Relaxed surfaces of GaInSe3 (Cm)

Miller indices refer to the conventional cell with roughly a = 13.2 Å, b = 4.0 Å, c = 5.6 Å, beta = 115.2°. A slab's termination, or an adsorbate's site, needn't be the most stable one. Unless it was free, the lattice is the bulk crystal's, which may come from another functional.

A (310) slab (6 Ga, 6 In and 18 Se atoms), relaxed in r2SCAN+rVV10 with the first 12 atoms held:
30
Lattice="5.696 0 0 -2.8268 8.3936 0 0 0 31.0068" pbc="T T F"
In 0.014 2.786 12.646
Ga 2.892 5.704 12.766
Se 3.981 1.382 14.031
Se -1.297 6.965 14.018
Se 1.387 4.375 14.224
In 0.014 0.005 15.443
Ga 2.892 2.924 15.563
Se -1.297 4.185 16.816
Se 1.154 6.995 16.829
Se 1.387 1.594 17.022
In 2.884 5.618 18.241
Ga 2.892 0.144 18.361
Se 1.6 4.398 8.314
Se -1.521 7.181 8.315
Se 4.354 1.346 8.541
Ga 0.581 2.499 9.044
In -0.077 5.711 9.746
Ga 2.749 8.172 9.883
Se 1.458 1.353 11.061
Se 4.007 4.173 11.225
Se 1.336 7.106 11.534
Se 1.068 4.166 19.421
Se 4.243 1.443 19.828
Se -1.43 7.225 19.81
Ga 0.01 5.589 21.1
In 2.652 3.194 21.2
In 3.405 0.256 22.122
Se 1.744 6.517 22.46
Se -1.245 4.299 22.585
Se 1.477 1.631 22.874

A (010) slab (6 Ga, 6 In and 18 Se atoms), relaxed in r2SCAN+rVV10 with the first 10 atoms held:
30
Lattice="5.696 0 0 0.0424 11.9071 0 0 0 24.2011" pbc="T T F"
Se 1.111 1.875 11.114
Ga 0.023 4.049 11.114
Se 1.529 5.826 11.114
In 5.71 7.848 11.114
Se 1.387 10.087 11.114
In 2.841 1.894 13.087
Se 4.213 4.134 13.087
Se 3.981 7.828 13.087
Ga 2.892 10.002 13.087
Se 4.399 11.78 13.087
Se 0.888 5.818 6.254
Se 1.285 2.064 6.938
Se 1.557 10.005 7.099
Ga 0.237 4.014 7.548
In 0.253 7.917 7.47
In 2.758 1.833 9.017
Se 4.4 11.791 9.039
Se 3.973 7.816 9.133
Ga 2.851 10.041 9.094
Se 4.188 4.153 9.19
Se 1.361 10.106 15.011
Se 1.103 1.863 15.068
Ga 5.678 4.088 15.107
Se 1.531 5.837 15.162
In 5.627 7.787 15.184
In 3.08 1.963 16.731
Ga 3.106 9.968 16.653
Se 4.383 4.052 17.102
Se 4.154 8.018 17.263
Se 3.758 11.771 17.947

A (110) slab (4 Ga, 4 In and 12 Se atoms), relaxed in r2SCAN+rVV10 with the first 8 atoms held:
20
Lattice="5.696 0 0 -2.8268 6.2717 0 0 0 28.1556" pbc="T T F"
Ga 0.023 2.603 11.598
Se 1.529 4.29 12.157
In 0.014 6.209 12.793
Se 4.213 2.064 13.497
Se -1.715 5.571 14.659
Ga 0.023 1.363 15.342
Se 1.529 3.05 15.901
In 0.014 4.969 16.537
Se 1.192 2.016 7.029
Se 1.466 5.719 8.029
Ga 0.338 3.744 8.288
In 2.766 1.276 8.9
Se -1.497 3.374 9.822
Se 1.151 0.573 10.883
Se 4.262 0.794 17.25
Se -1.701 4.227 18.394
Ga 5.685 0.021 19.16
In 0.371 3.753 19.896
Se 1.558 1.578 19.972
Se 1.48 5.706 20.992

A (31-2) slab (6 Ga, 6 In and 18 Se atoms), relaxed in r2SCAN+rVV10 with the first 10 atoms held:
30
Lattice="6.8793 0 0 -2.2772 8.5731 0 0 0 27.2623" pbc="T T F"
Se 3.542 0.743 11.706
Ga 0.008 7.177 11.755
Se 4.558 7.704 12.214
In 3.299 5.416 12.461
Se 0.927 5.682 13.288
Ga 3.416 1.626 14.023
Se 4.673 3.766 13.974
Se 1.087 2.153 14.482
In 4.43 8.438 14.729
Se 4.335 0.132 15.556
Se 5.524 3.419 7.086
Ga 4.421 1.433 7.591
Se 2.06 1.714 7.754
Se 2.937 7.857 7.764
In -1.865 8.542 9.043
Ga 5.677 4.181 9.345
Se -0.149 6.451 9.39
Se 3.357 4.772 9.928
In 2.226 2.507 10.291
Se -0.306 2.359 10.72
Se -1.117 6.79 16.219
Ga 4.568 4.679 16.339
Se 2.218 5.112 16.663
In 1.003 2.785 17.144
Se 5.432 3.079 17.78
Se 2.383 1.167 18.501
Ga -1.269 7.806 18.594
In 1.947 6.604 18.793
Se 3.504 8.398 19.445
Se -0.235 6.098 19.883

A (20-1) slab (9 Ga, 9 In and 27 Se atoms), relaxed in r2SCAN+rVV10 with the first 18 atoms held:
45
Lattice="6.8793 0 0 -3.3925 11.3366 0 0 0 29.7763" pbc="T T F"
Se -0.071 2.037 12.315
Se -1.202 5.816 12.315
Se -2.333 9.595 12.315
Ga 1.186 0.355 13.639
Ga 0.056 4.134 13.639
Ga -1.075 7.913 13.639
Se 3.515 1.052 13.69
Se 2.385 4.831 13.69
Se 1.254 8.61 13.69
In 3.644 3.149 15.261
In 2.513 6.928 15.261
In 1.382 10.707 15.261
Se 0.268 0.08 15.762
Se -0.863 3.859 15.762
Se -1.994 7.638 15.762
Se 2.269 2.738 17.461
Se 1.139 6.517 17.461
Se 0.008 10.295 17.461
Se 3.387 5.196 7.011
Se 2.354 8.876 6.983
Ga 3.359 7.185 8.348
Se -0.106 4.171 8.549
Se -1.102 7.883 8.526
Se 1.108 0.291 8.554
Ga 2.537 10.344 8.729
Ga 4.348 4.089 8.774
In 1.152 2.454 10.058
In 0.214 6.288 10.125
In -0.948 9.933 10.093
Se 3.602 2.944 10.591
Se 2.607 6.932 10.578
Se 1.359 10.872 10.604
Se 5.909 1.777 18.512
Ga 3.62 1.08 18.789
Ga 2.283 4.789 18.835
Ga 1.271 8.626 18.773
Se 3.51 9.478 19.03
Se 4.668 5.272 19.065
In -1.841 7.637 19.89
In 0.23 0.45 20.507
In -0.865 3.461 20.589
Se 2.717 0.786 20.91
Se 0.311 8.35 20.907
Se 1.377 4.624 20.953
Se 5.762 1.628 22.365
